Relaxed structures: P21/c Co2Al9(001) on I4/mmm Ba2ZnN2(110)

2 cells of Co2Al9(001) on 2 of Ba2ZnN2(110), with [100] along [1-10]; the film is strained by +3.9% and −4.3% in the plane and +0.4% along its normal. The learned potential PET-MAD placed the film on the substrate, for up to three pairs of terminations. DFT then relaxed up to 6 Å on each side of the interface, with the rest of the substrate held and the rest of the film rigid, and the same atoms of each slab alone.

The interface (54 Al, 32 Ba, 12 Co, 32 N and 16 Zn atoms), relaxed in r2SCAN+rVV10:
146
Lattice="5.863 0 0 0 12.9142 0 0 0 48" pbc="T T F"
Ba 0 2.092 6.986
Ba 2.933 4.366 6.986
Zn 5.853 6.453 7.013
Ba 2.932 8.55 6.986
Ba 0.001 10.823 6.986
Zn 2.921 12.91 7.013
N 2.927 1.811 7.126
N 5.839 4.637 7.13
N 5.858 8.268 7.126
N 2.908 11.095 7.13
Zn 5.858 0 9.81
N 5.857 1.819 9.803
N 2.921 4.638 9.804
Zn 2.926 6.457 9.81
N 2.925 8.277 9.803
N 5.852 11.095 9.804
Ba 2.93 2.002 9.898
Ba 5.86 4.459 9.9
Ba 5.862 8.46 9.898
Ba 2.929 10.916 9.9
Zn 2.931 0 12.817
N 2.931 1.824 12.817
Ba 0 2.006 12.817
Ba 2.931 4.451 12.817
N 0 4.633 12.817
Zn 0 6.457 12.817
N 0 8.281 12.817
Ba 2.931 8.463 12.817
Ba 0 10.908 12.817
N 2.931 11.09 12.817
Zn 0 0 15.748
N 0 1.824 15.748
Ba 2.931 2.006 15.748
Ba 0 4.451 15.748
N 2.931 4.633 15.748
Zn 2.931 6.457 15.748
N 2.931 8.281 15.748
Ba 0 8.463 15.748
Ba 2.931 10.908 15.748
N 0 11.09 15.748
Zn 2.931 0 18.68
N 2.931 1.824 18.68
Ba 0 2.006 18.68
Ba 2.931 4.451 18.68
N 0 4.633 18.68
Zn 0 6.457 18.68
N 0 8.281 18.68
Ba 2.931 8.463 18.68
Ba 0 10.908 18.68
N 2.931 11.09 18.68
Zn 0 0 21.611
N 0 1.824 21.611
Ba 2.931 2.006 21.611
Ba 0 4.451 21.611
N 2.931 4.633 21.611
Zn 2.931 6.457 21.611
N 2.931 8.281 21.611
Ba 0 8.463 21.611
Ba 2.931 10.908 21.611
N 0 11.09 21.611
N 2.979 1.799 24.44
Ba 5.831 10.921 24.425
Ba 0.031 1.99 24.501
Ba 2.949 4.51 24.507
N 5.858 4.69 24.506
Zn 2.944 12.885 24.474
Zn 5.857 6.516 24.575
Ba 2.917 8.427 24.641
N 2.91 11.06 24.553
N 5.86 8.339 24.679
Ba 2.967 1.931 27.172
Ba 0.066 4.538 27.319
N 2.916 4.594 27.375
Ba 2.699 11.003 27.394
Zn 5.725 0.027 27.523
N 0.265 1.864 27.466
N 2.906 8.389 27.588
Ba 5.825 8.555 27.645
Zn 3.071 6.486 27.677
N 5.134 11.339 28.3
Al 2.957 4.507 29.292
Al 0.172 1.815 29.389
Al 2.962 8.335 29.524
Co 4.447 12.809 29.618
Co 4.511 6.447 29.927
Al 5.82 11.009 30.039
Al 3.449 1.913 30.315
Al 1.088 6.198 30.32
Al 5.239 4.217 30.546
Al 2.54 11.809 30.58
Co 1.516 3.192 30.896
Co 1.58 9.672 30.935
Al 5.417 8.378 31.194
Al 4.614 12.75 31.971
Al 4.328 6.145 32.178
Al 5.704 2.34 32.345
Al 2.077 7.728 32.276
Al 2.064 1.057 32.353
Al 3.486 10.009 32.39
Al 3.341 3.549 32.461
Al 1.088 4.84 32.734
Al 0.963 11.111 32.758
Co 4.004 8.01 33.715
Co 4.001 1.561 33.79
Al 0.16 0.369 34.245
Al 0.185 6.941 34.247
Al 3.129 12.239 34.28
Al 3.081 5.85 34.404
Al 1.935 2.559 34.648
Al 1.974 9.035 34.642
Al 4.967 10.032 34.621
Al 4.918 3.64 34.668
Co 1.078 4.773 35.181
Co 1.078 11.23 35.181
Al 4.075 1.582 36.219
Al 4.075 8.039 36.219
Al 1.68 0.367 36.519
Al 1.68 6.824 36.519
Al 2.945 4.305 36.604
Al 5.241 5.556 36.566
Al 2.945 10.762 36.604
Al 5.241 12.013 36.566
Al 0.555 3.085 37.002
Al 0.555 9.542 37.002
Co 3.536 6.339 37.939
Co 3.536 12.796 37.939
Al 5.549 1.023 38.519
Al 5.549 7.48 38.519
Al 2.693 2.099 38.585
Al 2.693 8.556 38.585
Al 4.47 4.227 38.841
Al 1.505 5.331 38.787
Al 4.47 10.684 38.841
Al 1.505 11.788 38.787
Co 0.653 3.109 39.497
Co 0.653 9.566 39.497
Al 3.652 6.354 40.374
Al 3.652 12.811 40.374
Al 1.222 1.048 40.713
Al 1.222 7.505 40.713
Al 4.665 2.378 40.833
Al 4.665 8.835 40.833
Al 2.503 3.757 40.874
Al 2.503 10.214 40.874
Al 0.073 4.994 41.042
Al 0.073 11.451 41.042

The strained slab of P21/c Co2Al9(001) alone (54 Al and 12 Co atoms), relaxed in r2SCAN+rVV10:
66
Lattice="5.863 0 0 0 12.9142 0 0 0 25.6" pbc="T T F"
Co 4.378 6.418 7.127
Co 4.377 12.874 7.126
Al 0.147 1.509 7.247
Al 3.019 1.776 7.177
Al 0.15 7.964 7.246
Al 3.022 8.236 7.178
Al 5.744 4.62 7.521
Al 5.741 11.074 7.524
Al 2.728 4.923 7.556
Al 2.725 11.383 7.557
Co 1.485 3.093 8.342
Co 1.485 9.55 8.342
Al 4.532 6.308 9.399
Al 4.532 12.767 9.398
Al 2.139 1.04 9.68
Al 2.14 7.498 9.68
Al 5.774 2.372 9.888
Al 3.334 3.497 9.864
Al 5.772 8.828 9.887
Al 3.335 9.955 9.864
Al 1.055 4.862 10.095
Al 1.054 11.318 10.095
Co 4.007 1.565 11.191
Co 4.007 8.022 11.192
Al 0.171 0.374 11.668
Al 3.124 5.8 11.707
Al 0.171 6.832 11.668
Al 3.124 12.257 11.707
Al 1.935 2.528 12.047
Al 1.935 8.986 12.047
Al 4.917 3.666 12.09
Al 4.917 10.123 12.09
Co 1.105 4.767 12.591
Co 1.105 11.225 12.591
Al 4.102 1.576 13.629
Al 4.102 8.033 13.629
Al 1.707 0.361 13.93
Al 1.707 6.818 13.93
Al 2.971 4.299 14.014
Al 5.268 5.55 13.976
Al 2.971 10.756 14.014
Al 5.268 12.007 13.976
Al 0.582 3.079 14.412
Al 0.582 9.537 14.412
Co 3.562 6.333 15.349
Co 3.562 12.79 15.349
Al 5.575 1.017 15.929
Al 5.575 7.474 15.929
Al 2.72 2.093 15.995
Al 2.72 8.551 15.995
Al 1.532 5.325 16.197
Al 1.532 11.782 16.197
Al 4.496 4.221 16.251
Al 4.496 10.678 16.251
Co 0.68 3.103 16.908
Co 0.68 9.56 16.908
Al 3.678 6.348 17.785
Al 3.678 12.805 17.785
Al 1.249 1.042 18.123
Al 1.249 7.499 18.123
Al 4.691 2.372 18.243
Al 4.691 8.829 18.243
Al 2.529 3.751 18.284
Al 2.529 10.208 18.284
Al 0.1 4.988 18.452
Al 0.1 11.445 18.452

The interface (54 Al, 32 Ba, 12 Co, 32 N and 16 Zn atoms), relaxed in r2SCAN+rVV10:
146
Lattice="5.863 0 0 0 12.9142 0 0 0 48" pbc="T T F"
Ba 0 2.092 6.956
Ba 2.933 4.366 6.956
Zn 5.853 6.453 6.983
Ba 2.932 8.55 6.956
Ba 0.001 10.823 6.956
Zn 2.921 12.91 6.983
N 2.927 1.811 7.096
N 5.839 4.637 7.099
N 5.858 8.268 7.096
N 2.908 11.095 7.099
Zn 5.858 0 9.779
N 5.857 1.819 9.773
N 2.921 4.638 9.773
Zn 2.926 6.457 9.779
N 2.925 8.277 9.773
N 5.852 11.095 9.773
Ba 2.93 2.002 9.868
Ba 5.86 4.459 9.87
Ba 5.862 8.46 9.868
Ba 2.929 10.916 9.87
Zn 2.931 0 12.786
N 2.931 1.824 12.786
Ba 0 2.006 12.786
Ba 2.931 4.451 12.786
N 0 4.633 12.786
Zn 0 6.457 12.786
N 0 8.281 12.786
Ba 2.931 8.463 12.786
Ba 0 10.908 12.786
N 2.931 11.09 12.786
Zn 0 0 15.718
N 0 1.824 15.718
Ba 2.931 2.006 15.718
Ba 0 4.451 15.718
N 2.931 4.633 15.718
Zn 2.931 6.457 15.718
N 2.931 8.281 15.718
Ba 0 8.463 15.718
Ba 2.931 10.908 15.718
N 0 11.09 15.718
Zn 2.931 0 18.649
N 2.931 1.824 18.649
Ba 0 2.006 18.649
Ba 2.931 4.451 18.649
N 0 4.633 18.649
Zn 0 6.457 18.649
N 0 8.281 18.649
Ba 2.931 8.463 18.649
Ba 0 10.908 18.649
N 2.931 11.09 18.649
Zn 0 0 21.581
N 0 1.824 21.581
Ba 2.931 2.006 21.581
Ba 0 4.451 21.581
N 2.931 4.633 21.581
Zn 2.931 6.457 21.581
N 2.931 8.281 21.581
Ba 0 8.463 21.581
Ba 2.931 10.908 21.581
N 0 11.09 21.581
Zn 2.947 0.023 24.448
Zn 5.841 6.427 24.434
N 5.851 8.252 24.444
N 2.986 1.848 24.545
Ba 0.019 1.947 24.523
Ba 2.902 4.499 24.523
N 5.804 4.602 24.541
Ba 2.923 8.435 24.495
Ba 5.861 10.926 24.501
N 2.933 11.114 24.465
Ba 5.818 8.306 27.194
Ba 2.948 11.038 27.232
Ba 3.009 1.883 27.311
Ba 5.77 4.523 27.288
N 0.178 1.784 27.537
N 2.703 4.656 27.524
N 2.955 8.454 27.458
N 5.801 10.87 27.514
Zn 2.775 6.579 27.767
Zn 0.113 12.758 27.798
Al 0.272 1.839 29.429
Al 2.637 4.56 29.402
Al 3.147 8.79 29.372
Al 5.606 10.486 29.422
Al 1.046 7.281 30.118
Al 1.81 12.249 30.062
Al 4.471 12.799 30.342
Al 5.263 4.108 30.411
Al 4.296 6.556 30.404
Al 3.443 2.255 30.483
Co 1.438 9.659 31.048
Co 1.417 3.228 31.179
Al 3.462 10.72 31.749
Al 5.317 8.652 32.044
Al 3.33 4.407 32.08
Al 0.783 5.529 32.101
Al 0.377 11.642 32.062
Al 2.051 0.951 32.224
Al 2.499 7.719 32.213
Al 5.338 2.181 32.319
Co 4.437 6.474 32.84
Co 4.304 12.901 32.799
Al 1.514 3.202 33.804
Al 1.479 9.653 33.766
Al 4.997 4.45 34.189
Al 4.897 10.864 34.213
Al 2.643 12.117 34.201
Al 0.298 0.441 34.3
Al 2.719 5.737 34.278
Al 0.384 6.994 34.302
Al 3.781 1.702 34.54
Al 3.867 8.199 34.549
Co 0.968 4.91 35.617
Co 0.968 11.367 35.617
Al 0.142 2.674 36.15
Al 3.009 3.772 36.131
Al 0.142 9.131 36.15
Al 3.009 10.229 36.131
Al 1.919 0.515 36.518
Al 4.801 5.907 36.49
Al 1.919 6.973 36.518
Al 4.801 12.364 36.49
Co 3.96 1.68 37.011
Co 3.96 8.137 37.011
Al 1.049 4.968 38.068
Al 1.049 11.425 38.068
Al 2.209 2.483 38.339
Al 4.595 3.63 38.328
Al 2.209 8.94 38.339
Al 4.595 10.087 38.328
Al 5.841 1.148 38.47
Al 5.841 7.605 38.47
Al 3.408 6.437 38.792
Al 3.408 12.894 38.792
Co 0.593 3.211 39.836
Co 0.593 9.668 39.836
Al 2.257 4.695 40.616
Al 5.24 5.09 40.579
Al 2.257 11.152 40.616
Al 5.24 11.547 40.579
Al 1.833 1.53 40.906
Al 4.78 1.973 40.889
Al 1.833 7.987 40.906
Al 4.78 8.43 40.889
Co 3.554 0.077 41.066
Co 3.554 6.534 41.066

The strained slab of P21/c Co2Al9(001) alone (54 Al and 12 Co atoms), relaxed in r2SCAN+rVV10:
66
Lattice="5.863 0 0 0 12.9142 0 0 0 25.6" pbc="T T F"
Al 1.934 5.107 7.113
Al 1.934 11.564 7.113
Al 3.224 2.502 7.307
Al 5.345 3.881 7.27
Al 3.224 8.959 7.307
Al 5.345 10.338 7.27
Al 0.795 1.081 7.486
Al 0.795 7.538 7.486
Al 4.227 6.45 7.784
Al 4.227 12.907 7.784
Co 1.352 3.191 8.616
Co 1.352 9.648 8.615
Al 3.395 4.333 9.317
Al 3.395 10.79 9.317
Al 0.526 5.427 9.397
Al 0.526 11.884 9.397
Al 2.333 1.113 9.642
Al 5.176 2.208 9.563
Al 2.333 7.57 9.642
Al 5.176 8.665 9.563
Co 4.344 6.442 10.237
Co 4.344 12.899 10.237
Al 1.443 3.191 11.154
Al 1.443 9.648 11.154
Al 4.929 4.413 11.568
Al 2.631 5.652 11.595
Al 4.929 10.87 11.568
Al 2.631 12.109 11.595
Al 0.333 0.468 11.661
Al 0.333 6.925 11.661
Al 3.805 1.688 11.948
Al 3.805 8.145 11.948
Co 0.939 4.882 12.999
Co 0.939 11.339 12.999
Al 0.113 2.646 13.531
Al 2.98 3.744 13.512
Al 0.113 9.103 13.531
Al 2.98 10.2 13.512
Al 1.89 0.487 13.899
Al 4.772 5.879 13.871
Al 1.89 6.944 13.899
Al 4.772 12.336 13.871
Co 3.931 1.652 14.392
Co 3.931 8.109 14.392
Al 1.02 4.94 15.449
Al 1.02 11.397 15.449
Al 2.181 2.455 15.72
Al 4.566 3.602 15.709
Al 2.181 8.912 15.72
Al 4.566 10.059 15.709
Al 5.813 1.12 15.851
Al 5.813 7.577 15.851
Al 3.38 6.409 16.173
Al 3.38 12.866 16.173
Co 0.565 3.183 17.217
Co 0.565 9.64 17.217
Al 2.228 4.667 17.997
Al 5.212 5.062 17.96
Al 2.228 11.124 17.997
Al 5.212 11.519 17.96
Al 1.805 1.501 18.287
Al 4.752 1.945 18.27
Al 1.805 7.958 18.287
Al 4.752 8.402 18.27
Co 3.525 0.049 18.447
Co 3.525 6.506 18.447
